Relaxed structures from a DFT study of Hf(NMe2)4 adsorbed on Ge(100)-(2×1), with one H on each dimer atom

They can include metastable forms and reference structures, such as a clean host or a free molecule. Learned potentials proposed many of the starting structures, and made any amorphous part.

A slab (C8Ge56H48HfN4), relaxed in r2SCAN+rVV10 with the first 32 atoms held:
117
Lattice="11.3135 0 0 0 11.3135 0 0 0 35" pbc="T T F"
H 3.677 0.849 5.007
H 9.331 0.846 5
H 4.808 1.98 5.007
H 10.467 1.982 5
H 0.846 3.674 5
H 6.505 3.677 5.007
H 1.982 4.811 5
H 7.637 4.808 5.007
H 3.674 6.503 5
H 9.334 6.505 5.007
H 4.811 7.639 5
H 10.465 7.637 5.007
H 0.849 9.334 5.007
H 6.503 9.331 5
H 1.98 10.465 5.007
H 7.639 10.467 5
Ge 2.828 0 5.937
Ge 8.485 0 5.937
Ge 0 2.828 5.937
Ge 5.657 2.828 5.937
Ge 2.828 5.657 5.937
Ge 8.485 5.657 5.937
Ge 0 8.485 5.937
Ge 5.657 8.485 5.937
Ge 1.414 1.414 7.352
Ge 7.071 1.414 7.352
Ge 4.243 4.243 7.352
Ge 9.899 4.243 7.352
Ge 1.414 7.071 7.352
Ge 7.071 7.071 7.352
Ge 4.243 9.899 7.352
Ge 9.899 9.899 7.352
Ge 11.29 0.023 8.757
Ge 8.506 2.809 8.758
Ge 2.805 2.852 8.757
Ge 0.021 5.636 8.758
Ge 5.636 5.678 8.76
Ge 2.853 8.461 8.757
Ge 8.463 8.505 8.759
Ge 5.679 11.289 8.756
Ge 4.243 1.414 10.077
Ge 7.072 4.245 10.09
Ge 9.898 7.068 10.087
Ge 1.415 9.898 10.077
Ge 9.898 1.418 10.252
Ge 1.414 4.247 10.254
Ge 4.244 7.07 10.256
Ge 7.068 9.895 10.253
Ge 2.828 0 11.436
Ge 5.654 2.825 11.441
Ge 0.006 8.483 11.439
Ge 8.484 5.66 11.459
Ge 8.481 0 11.704
Ge 11.311 2.836 11.712
Ge 2.831 5.658 11.718
Ge 5.657 8.482 11.72
Ge 1.497 1.337 12.987
Ge 6.986 1.493 12.996
Ge 4.33 4.159 13.001
Ge 9.818 4.327 13.016
Ge 7.151 6.987 13.024
Ge 1.334 7.157 13.006
Ge 9.982 9.82 12.982
Ge 4.156 9.984 12.998
Ge 0.521 10.796 14.242
Ge 5.124 0.528 14.258
Ge 3.356 2.295 14.253
Ge 7.949 3.351 14.261
Ge 6.186 5.114 14.274
Ge 10.789 6.196 14.271
Ge 9.026 7.969 14.259
Ge 2.284 9.036 14.253
H 5.508 0.133 15.695
H 2.953 2.665 15.691
H 8.313 2.956 15.703
H 5.794 5.433 15.731
H 11.18 5.825 15.713
H 3.375 6.011 15.705
H 8.672 8.398 15.693
H 2.638 8.692 15.707
H 0.142 11.171 15.687
H 5.083 7.774 16.411
H 8.654 5.501 16.503
C 3.189 5.848 16.783
H 2.897 4.805 16.919
H 5.799 2.787 17.041
H 7.529 6.761 17.023
H 2.334 6.485 17.054
H 4.418 1.749 17.421
C 8.215 5.993 17.389
C 4.775 7.53 17.443
N 4.352 6.151 17.577
H 3.977 8.232 17.723
C 5.299 2.244 17.854
H 8.928 3.488 17.932
H 9.043 6.503 17.906
H 5.632 7.743 18.099
H 5.988 1.453 18.19
N 7.533 5.053 18.24
C 8.434 4.037 18.748
Hf 5.563 5.066 18.801
N 4.933 3.142 18.932
H 7.891 3.305 19.355
H 9.228 4.471 19.376
H 3.333 1.974 19.665
C 4.266 2.444 20.008
H 4.896 1.643 20.424
H 3.532 6.787 20.357
N 5.39 5.861 20.663
H 4.021 3.135 20.816
C 4.291 6.676 21.135
H 7.251 5.11 21.294
H 4.627 7.684 21.426
C 6.424 5.721 21.668
H 3.808 6.231 22.018
H 6.843 6.696 21.962
H 6.04 5.242 22.58

A slab (C8Ge56H48HfN4), relaxed in r2SCAN+rVV10 with the first 32 atoms held:
117
Lattice="11.3135 0 0 0 11.3135 0 0 0 35" pbc="T T F"
H 3.677 0.849 5.007
H 9.331 0.846 5
H 4.808 1.98 5.007
H 10.467 1.982 5
H 0.846 3.674 5
H 6.505 3.677 5.007
H 1.982 4.811 5
H 7.637 4.808 5.007
H 3.674 6.503 5
H 9.334 6.505 5.007
H 4.811 7.639 5
H 10.465 7.637 5.007
H 0.849 9.334 5.007
H 6.503 9.331 5
H 1.98 10.465 5.007
H 7.639 10.467 5
Ge 2.828 0 5.937
Ge 8.485 0 5.937
Ge 0 2.828 5.937
Ge 5.657 2.828 5.937
Ge 2.828 5.657 5.937
Ge 8.485 5.657 5.937
Ge 0 8.485 5.937
Ge 5.657 8.485 5.937
Ge 1.414 1.414 7.352
Ge 7.071 1.414 7.352
Ge 4.243 4.243 7.352
Ge 9.899 4.243 7.352
Ge 1.414 7.071 7.352
Ge 7.071 7.071 7.352
Ge 4.243 9.899 7.352
Ge 9.899 9.899 7.352
Ge 11.289 0.021 8.759
Ge 8.51 2.803 8.757
Ge 2.805 2.852 8.757
Ge 0.021 5.635 8.759
Ge 5.635 5.679 8.758
Ge 2.848 8.465 8.757
Ge 8.465 8.507 8.76
Ge 5.681 11.291 8.758
Ge 4.243 1.415 10.079
Ge 7.075 4.24 10.078
Ge 9.901 7.071 10.087
Ge 1.409 9.899 10.085
Ge 4.243 7.074 10.249
Ge 9.896 1.41 10.258
Ge 1.41 4.239 10.254
Ge 7.076 9.902 10.256
Ge 2.823 0.006 11.438
Ge 5.663 2.825 11.438
Ge 8.486 5.652 11.443
Ge 11.312 8.485 11.455
Ge 11.309 2.822 11.717
Ge 2.826 5.66 11.703
Ge 5.659 8.489 11.708
Ge 8.486 11.311 11.73
Ge 1.491 1.327 13.007
Ge 6.981 1.497 13.015
Ge 4.327 4.166 12.977
Ge 9.813 4.318 13.005
Ge 7.154 6.989 12.994
Ge 1.335 7.148 13.005
Ge 9.988 9.815 13.024
Ge 4.157 9.986 12.985
Ge 3.357 2.317 14.239
Ge 5.097 0.539 14.254
Ge 7.939 3.372 14.264
Ge 6.176 5.134 14.25
Ge 10.788 6.174 14.263
Ge 9.021 7.935 14.261
Ge 2.312 9.011 14.255
Ge 0.545 10.775 14.282
H 5.411 0.159 15.709
H 7.948 0.566 15.721
H 3.022 2.728 15.682
H 8.3 3.013 15.715
H 5.791 5.51 15.692
H 11.16 5.792 15.708
H 8.633 8.274 15.708
H 2.732 8.626 15.684
H 0.171 11.153 15.731
H 0.511 2.336 15.803
H 9.144 10.672 16.209
C 8.224 11.178 16.524
H 7.432 10.413 16.574
H 10.349 2.786 16.676
C 0.093 2.548 16.802
H 0.181 8.29 16.883
H 2.17 0.762 17.08
H 0.607 3.447 17.176
H 6.86 1.948 17.54
H 1.266 9.533 17.521
N 0.249 1.433 17.701
N 8.415 0.541 17.79
C 0.477 8.831 17.799
H 9.28 7.989 17.93
C 1.633 1.114 17.977
C 7.21 1.186 18.253
H 6.385 0.466 18.38
H 2.185 1.98 18.371
N 10.672 9.52 18.393
H 0.913 8.086 18.482
Hf 10.237 0.19 18.614
H 1.706 0.316 18.731
C 9.618 8.603 18.779
H 7.385 1.673 19.214
H 8.742 9.148 19.152
H 9.941 7.914 19.575
H 10.454 2.735 20.196
N 10.119 0.697 20.581
C 10.28 2.062 21.039
H 9.806 10.072 21.329
H 9.386 2.417 21.573
H 11.132 2.163 21.729
C 9.907 11.1 21.685
H 8.998 0.039 22.25
H 10.747 11.122 22.396
